Relaxed surfaces of RbCuGaSb2O8 (Pm)

Miller indices refer to the conventional cell with roughly a = 10.3 Å, b = 3.0 Å, c = 10.4 Å, beta = 90.3°. A slab's termination, or an adsorbate's site, needn't be the most stable one. Unless it was free, the lattice is the bulk crystal's, which may come from another functional.

A (001) slab (4 Cu, 4 Ga, 32 O, 4 Rb and 8 Sb atoms, net moment 0.1 μB), relaxed in r2SCAN with the first 22 atoms held:
52
Lattice="6.1258 0 0 0 10.2655 0 0 0 26.3723" pbc="T T F"
Cu 0 6.727 11.227
Cu 3.063 6.727 11.227
Sb 1.531 3.3 11.306
Sb 4.594 3.3 11.306
O 0 2.012 11.599
O 3.063 2.012 11.599
O 1.531 6.88 12.494
O 4.594 6.88 12.494
Rb 1.531 10.186 12.771
Rb 4.594 10.186 12.771
O 1.531 3.597 13.282
O 4.594 3.597 13.282
Sb 1.531 6.889 14.409
Sb 4.594 6.889 14.409
O 0 8.233 14.45
O 3.063 8.233 14.45
Ga 0 3.621 14.467
Ga 3.063 3.621 14.467
O 0 5.6 14.631
O 3.063 5.6 14.631
O 0 1.498 14.839
O 3.063 1.498 14.839
Rb 3.063 5.207 8.148
O 0 8.331 8.11
O 3.063 8.278 8.116
O 1.537 0.375 8.869
O 4.589 0.375 8.869
Cu 0 1.534 9.13
Cu 3.063 1.518 9.155
Sb 1.529 8.72 9.289
Sb 4.597 8.72 9.289
O 1.549 2.817 9.407
O 4.577 2.817 9.407
O 1.539 6.832 9.994
O 4.586 6.832 9.994
O 3.063 9.025 10.649
O 0 9.008 10.661
O 3.063 4.579 11.138
O 0 4.577 11.171
O 1.524 3.526 15.808
O 4.602 3.526 15.808
Sb 1.535 1.607 16.264
Sb 4.591 1.607 16.264
Ga 0 8.691 16.338
O 1.518 7.365 16.42
O 4.608 7.365 16.42
Ga 3.063 8.663 16.358
O 1.531 9.866 16.481
O 4.595 9.866 16.481
O 3.063 1.747 17.497
O 0 1.797 17.498
Rb 0 5.008 17.678
